Relaxed structures from a DFT study of interstitial Na in B4C (Cm)

They can include metastable forms and reference structures, such as a clean host or a free molecule. Learned potentials proposed many of the starting structures, and made any amorphous part.

A periodic cell (B96C24Na, charge -1), relaxed in HSE06:
121
Lattice="-4.8622 0 8.8409 -8.7521 -5.594 -0.0004 8.7521 -5.594 0.0004" pbc="T T T"
B -4.359 -8.382 0.006
B -8.765 -5.593 0.027
C -7.038 -5.592 0.007
B -4.362 -2.818 0.042
C -2.637 -2.804 0.014
B 0.917 -4.141 0.447
B 0.858 -9.744 0.542
B -3.498 -6.95 0.544
B 0.86 -7.023 0.491
B 5.251 -6.954 0.536
B 5.262 -4.221 0.532
B -3.49 -4.241 0.563
B 0.858 -1.434 0.554
B 2.384 -6.5 1.29
B 2.417 -4.684 1.266
B -0.535 -4.627 1.311
B -1.995 -9.282 1.361
B -4.948 -7.475 1.442
B -1.994 -7.482 1.358
B 3.809 -7.488 1.439
B -6.4 -6.508 1.379
B -0.573 -6.462 1.397
B -6.382 -4.701 1.366
B -1.985 -3.677 1.364
B 3.823 -3.693 1.418
B -1.999 -1.891 1.365
B -0.575 -10.273 1.455
B -4.94 -3.715 1.47
B -0.583 -0.899 1.462
B 0.95 -6.994 2.201
B 1.024 -4.109 2.162
B 0.935 -9.759 2.297
B -3.43 -6.962 2.294
B 5.316 -6.965 2.285
B -3.419 -4.222 2.309
B 5.321 -4.212 2.276
B 0.892 -1.453 2.328
B 1.878 -5.551 2.671
B 0.005 -5.416 2.714
B -2.569 -8.394 2.815
B -6.945 -5.604 2.81
B -2.559 -2.773 2.832
B -4.365 -8.393 2.905
B -8.74 -5.599 2.937
B -4.352 -2.803 2.92
C 1.042 -8.358 3.123
C -3.27 -5.598 3.136
C 5.475 -5.583 3.106
C 0.936 -2.842 3.108
B -0.322 -8.442 3.598
B -4.611 -5.613 3.621
B 4.136 -5.597 3.566
B -0.433 -3.323 3.684
C -1.649 -8.44 4.116
C -5.976 -5.615 4.086
C 2.794 -5.609 4.053
C -0.654 -4.876 4.092
C -1.702 -2.669 4.151
C -5.117 -8.414 4.383
Na 0.811 -6.399 4.361
C -9.465 -5.594 4.43
B -2.256 -5.583 4.391
C -5.081 -2.823 4.416
B 1.864 -2.835 4.401
B -2.447 -11.169 4.459
B -6.802 -2.84 4.46
B -5.969 -6.993 4.927
B 2.799 -4.241 4.939
B -1.568 -9.771 4.981
B 2.865 -6.998 4.973
B -5.933 -4.267 4.961
B -1.713 -4.004 4.973
B -1.58 -1.382 4.959
B -1.529 -7.136 5.088
B -4.449 -7.511 5.726
B -0.092 -4.73 5.71
B -4.446 -9.306 5.766
B -8.821 -6.504 5.782
B -2.986 -6.548 5.823
B -8.813 -4.714 5.794
B -4.425 -3.731 5.782
B -4.415 -1.919 5.782
B -3.012 -10.277 5.891
B -7.404 -7.505 5.851
B -3.013 -4.72 5.872
B -7.365 -3.754 5.895
B 1.346 -3.732 5.881
B -3.009 -0.893 5.889
B 1.37 -7.594 6.036
B -0.17 -6.763 6.071
B -5.876 -6.994 6.669
B -5.846 -4.252 6.705
B -10.247 -4.193 6.73
B -1.497 -4.181 6.692
B 2.877 -4.236 6.693
B -5.846 -1.403 6.729
B -1.493 -1.423 6.712
B -1.623 -7.081 6.826
B -4.999 -8.4 7.2
B -9.37 -5.605 7.238
B -0.638 -5.636 7.229
B -4.962 -2.818 7.221
B -6.787 -8.398 7.325
B -2.434 -5.602 7.325
B -11.17 -5.602 7.36
B -6.738 -2.848 7.389
C -5.733 -5.63 7.492
C 3.013 -5.609 7.536
C -1.33 -2.805 7.531
C -1.373 -8.482 7.618
B -2.714 -8.37 8.024
B -7.074 -5.61 7.987
B 1.655 -5.594 7.986
B -2.674 -2.78 7.975
C -4.071 -8.392 8.498
C -8.404 -5.591 8.522
C 0.325 -5.58 8.519
C -4.01 -2.764 8.483
C -7.499 -8.385 8.829
B -4.853 -5.587 8.79
C -3.138 -5.583 8.772

A periodic cell (B96C24Na, charge +1), relaxed in DD-RSH-CAM:
121
Lattice="-4.8622 0 8.8409 -8.7521 -5.594 -0.0004 8.7521 -5.594 0.0004" pbc="T T T"
B 0.873 -9.756 0.518
B -3.507 -6.963 0.52
B 0.875 -7.04 0.517
B 5.236 -6.957 0.514
B -3.514 -4.245 0.512
B 0.883 -4.171 0.512
B 5.247 -4.239 0.519
B 0.886 -1.437 0.511
B -1.994 -9.301 1.337
B -1.994 -7.498 1.335
B -6.36 -6.491 1.325
B 2.38 -6.507 1.335
B -6.372 -4.699 1.333
B 2.393 -4.714 1.323
B -1.993 -3.712 1.295
B -1.992 -1.899 1.294
B -0.566 -10.29 1.427
B -4.944 -7.488 1.424
B 3.802 -7.487 1.417
B -0.566 -6.504 1.429
B -0.561 -4.688 1.416
B -4.95 -3.713 1.418
B 3.808 -3.712 1.426
B -0.561 -0.918 1.418
B 0.948 -9.771 2.266
B -3.43 -6.973 2.267
B 0.948 -7.025 2.264
B 5.333 -6.979 2.261
B -3.419 -4.223 2.259
B 0.975 -4.183 2.252
B 5.323 -4.228 2.266
B 0.976 -1.424 2.251
B -2.455 -2.804 2.698
B -2.557 -8.397 2.785
B -6.924 -5.595 2.783
B 1.828 -5.606 2.784
B -4.347 -8.398 2.905
B -8.718 -5.6 2.899
B 0.034 -5.603 2.9
B -4.41 -2.804 2.858
C 1.242 -2.803 3.036
C 1.051 -8.397 3.085
C -3.3 -5.593 3.09
C 5.452 -5.608 3.09
B -0.09 -2.802 3.441
B -0.296 -8.397 3.549
B -4.649 -5.605 3.566
B 4.103 -5.596 3.566
C -1.402 -2.802 3.974
C -1.623 -8.398 4.082
C -5.988 -5.596 4.083
C 2.764 -5.604 4.083
B -6.76 -8.399 4.411
C -5.05 -8.398 4.404
B 1.888 -8.399 4.421
C -9.441 -5.585 4.388
B -2.431 -5.6 4.412
C -0.689 -5.616 4.389
C -5.218 -2.801 4.388
B -2.431 -0.01 4.411
Na -3.159 -2.81 4.73
B -1.567 -9.756 4.937
B -5.921 -6.959 4.944
B -1.565 -7.04 4.937
B -1.446 -4.193 4.897
B 2.834 -4.243 4.944
B -1.445 -1.416 4.896
B 2.757 -6.95 4.96
B -5.99 -4.251 4.958
B -3 -10.282 5.847
B -4.419 -9.299 5.766
B -7.364 -7.489 5.841
B -4.419 -7.501 5.763
B -8.777 -6.49 5.772
B -3 -6.514 5.85
B -0.071 -6.509 5.768
B -8.822 -4.697 5.765
B -0.025 -4.716 5.771
B 1.389 -3.712 5.844
B 1.322 -7.493 5.861
B -3.021 -4.732 5.884
B -4.556 -3.778 5.882
B -7.43 -3.708 5.862
B -4.558 -1.836 5.876
B -3.022 -0.877 5.883
B -1.49 -9.769 6.689
B -5.858 -6.977 6.691
B -1.489 -7.028 6.688
B 2.807 -6.962 6.73
B -5.946 -4.239 6.729
B -1.477 -4.175 6.678
B 2.895 -4.225 6.69
B -1.476 -1.434 6.676
B -4.983 -8.397 7.211
B -9.366 -5.599 7.209
B -0.614 -5.601 7.209
B -6.78 -8.399 7.319
B -11.154 -5.596 7.324
B -2.402 -5.607 7.325
B -6.848 -2.804 7.335
B -5.054 -2.803 7.259
C -1.364 -8.398 7.511
C -5.747 -5.618 7.533
C 3.004 -5.584 7.534
C -1.358 -2.804 7.508
B -2.708 -8.398 7.99
B -7.087 -5.624 8.013
B 1.664 -5.576 8.013
B -2.704 -2.804 7.999
C -4.045 -8.397 8.502
C -8.433 -5.601 8.499
C 0.319 -5.6 8.5
C -4.05 -2.803 8.498
C -7.507 -8.397 8.809
B -0.496 -8.399 8.828
C -11.88 -5.593 8.806
B -4.854 -5.604 8.833
C -3.127 -5.607 8.807
C -7.543 -2.803 8.8
B -0.482 -2.805 8.832
B -4.853 -0.006 8.833

A periodic cell (B96C24Na, net moment 1 μB), relaxed in DD-RSH-CAM:
121
Lattice="-4.8622 0 8.8409 -8.7521 -5.594 -0.0004 8.7521 -5.594 0.0004" pbc="T T T"
B 0.889 -9.748 0.512
B 0.891 -7.032 0.511
B 5.252 -6.958 0.52
B -3.423 -6.94 0.484
B -3.498 -4.228 0.518
B 0.861 -4.155 0.513
B 5.33 -4.248 0.485
B 0.861 -1.438 0.511
B -1.927 -9.288 1.303
B -1.927 -7.494 1.301
B -4.813 -7.44 1.339
B -6.357 -6.483 1.309
B 2.384 -6.487 1.341
B -6.368 -4.701 1.337
B 2.396 -4.703 1.315
B 3.941 -3.742 1.347
B -2.001 -1.898 1.348
B -0.541 -10.269 1.402
B 3.8 -7.478 1.419
B -0.541 -6.509 1.403
B -0.591 -4.707 1.402
B -4.952 -3.706 1.421
B -2.001 -3.697 1.351
B -0.592 -0.882 1.403
B -3.341 -9.825 2.244
B -3.345 -6.956 2.246
B 0.957 -9.767 2.264
B 0.958 -7.012 2.263
B 5.31 -6.967 2.269
B -3.442 -4.219 2.268
B 0.841 -4.181 2.27
B 0.84 -1.41 2.265
Na 2.611 -2.783 2.667
B -2.431 -8.389 2.753
B -6.937 -5.611 2.781
B 1.816 -5.573 2.785
B -2.591 -2.795 2.803
B -4.106 -8.393 2.947
B -8.745 -5.58 2.893
B 0.007 -5.607 2.895
B -4.374 -2.796 2.889
C 1.105 -8.389 3.076
C -3.296 -5.597 3.094
C 5.456 -5.589 3.094
C 0.749 -2.794 3.077
B -0.218 -8.39 3.594
B -4.646 -5.614 3.574
B 4.107 -5.572 3.576
B -0.429 -2.799 3.83
C -1.558 -8.39 4.09
C -5.991 -5.634 4.075
C 2.763 -5.553 4.078
C -1.799 -2.797 4.166
B -2.439 -11.184 4.428
C -4.865 -8.392 4.433
C -9.469 -5.593 4.394
B -2.44 -5.6 4.429
C -0.717 -5.593 4.395
B -6.795 -2.798 4.408
C -5.08 -2.796 4.386
B 1.512 -2.799 4.51
B -1.558 -9.753 4.945
B -5.973 -7.056 4.896
B -1.556 -7.028 4.945
B 2.812 -6.937 4.936
B -5.939 -4.252 4.934
B 2.78 -4.132 4.894
B -1.611 -4.159 4.98
B -1.606 -1.434 4.978
B -4.397 -9.282 5.768
B -4.395 -7.504 5.768
B 1.371 -7.478 5.842
B -8.827 -6.488 5.785
B -0.058 -6.49 5.761
B -8.812 -4.699 5.759
B -0.076 -4.701 5.781
B -7.382 -3.708 5.843
B -4.436 -3.703 5.757
B -4.435 -1.895 5.755
B -2.999 -10.271 5.868
B -7.415 -7.463 5.905
B -2.998 -6.509 5.871
B -3.022 -4.705 5.875
B 1.335 -3.721 5.904
B -3.02 -0.889 5.876
B -1.483 -9.758 6.695
B -5.847 -6.972 6.657
B -1.481 -7.021 6.694
B 2.889 -6.965 6.683
B -5.864 -4.222 6.681
B -1.501 -4.178 6.712
B 2.904 -4.216 6.657
B -1.499 -1.415 6.711
B -4.977 -8.39 7.206
B -9.368 -5.584 7.219
B -0.615 -5.6 7.219
B -4.994 -2.797 7.201
B -6.763 -8.391 7.319
B -11.157 -5.584 7.337
B -2.404 -5.604 7.338
B -6.788 -2.797 7.325
C -1.342 -8.389 7.509
C -5.705 -5.602 7.492
C 3.05 -5.584 7.491
C -1.342 -2.796 7.529
B -2.707 -8.391 7.93
B -7.053 -5.577 7.946
B 1.701 -5.61 7.943
B -2.693 -2.796 7.99
C -4.028 -8.391 8.495
C -8.385 -5.573 8.478
C 0.369 -5.612 8.477
C -4.042 -2.796 8.486
B -4.85 -11.181 8.816
B -9.16 -8.392 8.798
C -7.44 -8.39 8.791
B -0.491 -8.391 8.834
C -11.878 -5.593 8.813
B -4.851 -5.602 8.817
C -3.127 -5.59 8.815
C -7.51 -2.795 8.821

A periodic cell (B96C24Na, charge -1), relaxed in DD-RSH-CAM:
121
Lattice="-4.8622 0 8.8409 -8.7521 -5.594 -0.0004 8.7521 -5.594 0.0004" pbc="T T T"
B -4.359 -8.382 0.004
B -8.764 -5.593 0.026
C -7.038 -5.592 0.006
B -4.361 -2.818 0.041
C -2.637 -2.804 0.013
B 0.916 -4.141 0.447
B 0.858 -9.743 0.542
B 0.86 -7.024 0.491
B 5.25 -6.952 0.536
B -3.498 -6.948 0.543
B 5.261 -4.223 0.532
B -3.49 -4.242 0.563
B 0.857 -1.436 0.554
B 2.384 -6.501 1.29
B 2.417 -4.685 1.266
B -0.535 -4.626 1.311
B -1.996 -9.282 1.361
B -4.949 -7.474 1.441
B -1.994 -7.482 1.358
B 3.808 -7.487 1.438
B -6.401 -6.508 1.38
B -0.574 -6.463 1.397
B -6.382 -4.701 1.366
B -1.985 -3.678 1.365
B 3.822 -3.694 1.417
B -1.999 -1.891 1.366
B -0.576 -10.271 1.454
B -4.941 -3.716 1.47
B -0.585 -0.9 1.462
B 0.95 -6.996 2.203
B 1.024 -4.108 2.163
B 0.936 -9.757 2.298
B -3.43 -6.961 2.295
B 5.316 -6.963 2.286
B -3.418 -4.223 2.31
B 5.321 -4.214 2.277
B 0.891 -1.455 2.329
B 1.877 -5.551 2.672
B 0.004 -5.417 2.716
B -2.57 -8.394 2.817
B -6.946 -5.604 2.812
B -2.559 -2.772 2.835
B -4.367 -8.393 2.907
B -8.742 -5.599 2.939
B -4.354 -2.803 2.922
C 1.043 -8.357 3.123
C -3.269 -5.598 3.136
C 5.475 -5.583 3.107
C 0.936 -2.842 3.108
B -0.321 -8.442 3.598
B -4.61 -5.613 3.622
B 4.135 -5.597 3.567
B -0.433 -3.325 3.683
C -1.65 -8.44 4.115
C -5.976 -5.615 4.085
C 2.792 -5.609 4.053
C -0.65 -4.877 4.093
C -1.7 -2.669 4.151
C -5.117 -8.414 4.383
Na 0.814 -6.4 4.359
C -9.465 -5.594 4.43
B -2.254 -5.583 4.388
C -5.081 -2.823 4.414
B 1.864 -2.835 4.399
B -2.447 -11.169 4.458
B -6.802 -2.84 4.458
B -5.97 -6.991 4.926
B 2.799 -4.242 4.939
B -1.569 -9.77 4.98
B 2.864 -6.997 4.973
B -5.933 -4.268 4.961
B -1.713 -4.003 4.972
B -1.58 -1.383 4.958
B -1.528 -7.137 5.086
B -4.448 -7.51 5.726
B -0.09 -4.732 5.709
B -4.446 -9.306 5.767
B -8.821 -6.504 5.782
B -2.985 -6.548 5.822
B -8.813 -4.713 5.794
B -4.424 -3.731 5.781
B -4.415 -1.918 5.781
B -3.013 -10.276 5.891
B -7.405 -7.505 5.851
B -3.013 -4.719 5.87
B -7.366 -3.754 5.894
B 1.345 -3.732 5.881
B -3.01 -0.894 5.889
B 1.369 -7.592 6.035
B -0.168 -6.764 6.069
B -5.875 -6.992 6.67
B -5.846 -4.253 6.705
B -10.246 -4.191 6.73
B -1.496 -4.181 6.692
B 2.878 -4.237 6.694
B -5.845 -1.401 6.729
B -1.493 -1.425 6.712
B -1.622 -7.082 6.825
B -4.999 -8.4 7.202
B -9.37 -5.605 7.24
B -0.638 -5.636 7.23
B -4.962 -2.818 7.223
B -6.788 -8.398 7.328
B -2.435 -5.602 7.327
B -11.171 -5.602 7.362
B -6.739 -2.847 7.39
C -5.732 -5.629 7.492
C 3.014 -5.609 7.537
C -1.329 -2.805 7.531
C -1.372 -8.482 7.618
B -2.713 -8.37 8.026
B -7.073 -5.609 7.987
B 1.655 -5.594 7.986
B -2.673 -2.78 7.975
C -4.071 -8.392 8.498
C -8.405 -5.59 8.521
C 0.324 -5.58 8.518
C -4.01 -2.764 8.483
C -7.499 -8.385 8.828
B -4.852 -5.587 8.789
C -3.138 -5.584 8.771
